Relaxed structures: P4/nmm LaCuOSe(102) on Pm-3m SrTiO3(100)

1 cell of LaCuOSe(102) on 3 of SrTiO3(100), with [010] along [010]; the film is strained by −1.7% and −3.5% in the plane and +2.4% along its normal. The learned potential PET-MAD placed the film on the substrate, for up to three pairs of terminations. DFT then relaxed up to 6 Å on each side of the interface, with the rest of the substrate held and the rest of the film rigid, and the same atoms of each slab alone.

The strained slab of P4/nmm LaCuOSe(102) alone (14 Cu, 14 La, 14 O and 14 Se atoms), relaxed in r2SCAN+rVV10:
56
Lattice="3.902 0 0 0 11.7059 0 0 0 33.6" pbc="T T F"
O 2.024 1.734 6.9
Se 2.023 10.039 7.319
Cu 2.023 7.709 7.54
La 0.073 0.783 7.705
La 2.024 3.93 7.691
Se 0.072 6.44 7.828
O 0.073 2.995 8.481
Cu 0.072 9.077 8.522
Cu 2.023 10.204 9.813
O 2.024 4.354 9.967
Se 2.025 0.913 10.428
La 2.024 6.646 10.631
La 0.073 3.419 10.858
Se 0.072 9.182 11.013
O 0.072 5.689 11.5
Cu 0.075 11.598 11.54
Cu 2.025 1.194 12.944
O 2.024 7.079 12.973
Se 2.023 3.618 13.476
La 2.024 9.325 13.663
La 0.071 6.145 13.842
Se 0.072 0.152 14.034
O 0.074 8.395 14.532
Cu 0.073 2.579 14.568
Cu 2.025 3.89 15.985
O 2.024 9.775 16.014
Se 2.023 6.314 16.517
La 2.024 0.315 16.703
La 0.071 8.841 16.883
Se 0.072 2.848 17.074
Cu 0.073 5.275 17.608
O 0.074 11.091 17.573
Cu 2.025 6.586 19.026
O 2.024 0.766 19.055
Se 2.023 9.011 19.557
La 2.024 3.011 19.744
La 0.071 11.537 19.924
Se 0.072 5.544 20.115
O 0.074 2.082 20.613
Cu 0.073 7.971 20.649
O 2.024 3.47 22.085
Cu 2.025 9.282 22.064
Se 2.025 11.695 22.579
La 2.024 5.736 22.716
La 0.071 2.522 22.944
Se 0.073 8.244 23.157
O 0.074 4.799 23.611
Cu 0.076 10.654 23.756
Cu 2.027 0.096 25.053
O 2.025 6.172 25.081
Se 2.025 2.735 25.776
La 0.072 5.241 25.885
La 2.026 8.386 25.852
Cu 0.074 1.463 26.053
Se 0.074 10.824 26.251
O 0.076 7.445 26.65

The interface (14 Cu, 14 La, 59 O, 14 Se, 15 Sr and 15 Ti atoms), relaxed in r2SCAN+rVV10:
131
Lattice="3.902 0 0 0 11.7059 0 0 0 53.76" pbc="T T F"
O 1.989 0.034 7.258
O 0.046 1.979 7.265
O 1.989 3.936 7.258
O 0.046 5.881 7.265
O 1.989 7.838 7.258
O 0.046 9.783 7.265
Ti 1.89 1.905 7.352
Ti 1.89 5.807 7.352
Ti 1.89 9.709 7.352
Sr 3.867 3.886 9.092
Sr 3.867 7.788 9.092
Sr 3.867 11.69 9.092
O 1.97 1.957 9.193
O 1.97 5.859 9.193
O 1.97 9.761 9.193
O 1.979 0.001 11.144
O 0.022 1.952 11.143
O 1.979 3.902 11.144
O 0.022 5.854 11.143
O 1.979 7.804 11.144
O 0.022 9.755 11.143
Ti 1.908 1.948 11.161
Ti 1.908 5.85 11.161
Ti 1.908 9.752 11.161
Sr 0 0 13.082
O 1.951 1.951 13.082
Sr 0 3.902 13.082
O 1.951 5.853 13.082
Sr 0 7.804 13.082
O 1.951 9.755 13.082
O 1.951 0 15.033
O 0 1.951 15.033
Ti 1.951 1.951 15.033
O 1.951 3.902 15.033
O 0 5.853 15.033
Ti 1.951 5.853 15.033
O 1.951 7.804 15.033
O 0 9.755 15.033
Ti 1.951 9.755 15.033
Sr 0 0 16.985
O 1.951 1.951 16.985
Sr 0 3.902 16.985
O 1.951 5.853 16.985
Sr 0 7.804 16.985
O 1.951 9.755 16.985
O 1.951 0 18.935
O 0 1.951 18.935
Ti 1.951 1.951 18.935
O 1.951 3.902 18.935
O 0 5.853 18.935
Ti 1.951 5.853 18.935
O 1.951 7.804 18.935
O 0 9.755 18.935
Ti 1.951 9.755 18.935
Sr 3.901 3.921 20.837
Sr 0.006 7.785 20.845
Sr 3.887 11.698 20.842
O 1.922 1.944 20.872
O 2.005 5.863 20.864
O 1.932 9.758 20.899
Ti 1.893 1.949 22.832
O 3.859 1.947 22.81
O 1.947 3.889 22.813
O 0.069 5.843 22.784
O 1.959 7.825 22.844
O 1.92 11.703 22.808
Ti 1.984 5.826 22.881
Ti 1.938 9.76 22.881
O 3.873 9.768 22.879
Sr 0.078 7.751 24.533
Sr 3.793 0.051 24.577
Sr 3.848 3.858 24.619
O 2.189 5.838 24.741
O 1.858 1.925 24.766
O 1.866 9.836 24.897
Cu 1.497 1.744 26.759
O 0.939 7.428 26.827
Se 1.024 4.054 27.474
La 1.165 9.702 27.462
Se 3.349 0.591 27.716
La 2.881 6.492 27.7
O 3.032 8.764 28.319
Cu 2.992 2.978 28.502
O 1.127 10.162 29.818
Cu 1.075 4.293 29.914
Se 1.08 6.718 30.345
La 1.125 0.716 30.502
La 3.068 9.232 30.693
Se 3.037 3.229 30.965
Cu 3.033 5.666 31.445
O 3.075 11.479 31.371
Cu 1.114 6.954 32.842
O 1.113 1.133 32.871
Se 1.113 9.379 33.374
La 1.114 3.379 33.56
La 3.063 0.199 33.74
Se 3.064 5.912 33.931
O 3.065 2.449 34.429
Cu 3.065 8.339 34.465
O 1.113 3.83 35.911
Cu 1.114 9.65 35.883
Se 1.113 0.369 36.414
La 1.114 6.075 36.601
La 3.063 2.895 36.781
Se 3.064 8.608 36.972
O 3.065 5.146 37.47
Cu 3.065 11.035 37.505
Cu 1.114 0.64 38.923
O 1.113 6.526 38.952
Se 1.113 3.065 39.455
La 1.114 8.771 39.642
La 3.063 5.592 39.821
Se 3.064 11.305 40.012
Cu 3.065 2.026 40.546
O 3.065 7.842 40.511
Cu 1.115 3.336 41.962
O 1.113 9.23 41.982
Se 1.114 5.749 42.477
La 1.113 11.496 42.614
La 3.062 8.282 42.841
Se 3.064 2.298 43.054
O 3.065 10.559 43.508
Cu 3.067 4.708 43.654
O 1.114 0.226 44.979
Cu 1.116 5.856 44.95
La 1.115 2.44 45.749
Se 1.114 8.495 45.674
La 3.063 11.002 45.783
Cu 3.065 7.223 45.95
Se 3.066 4.878 46.148
O 3.068 1.499 46.548
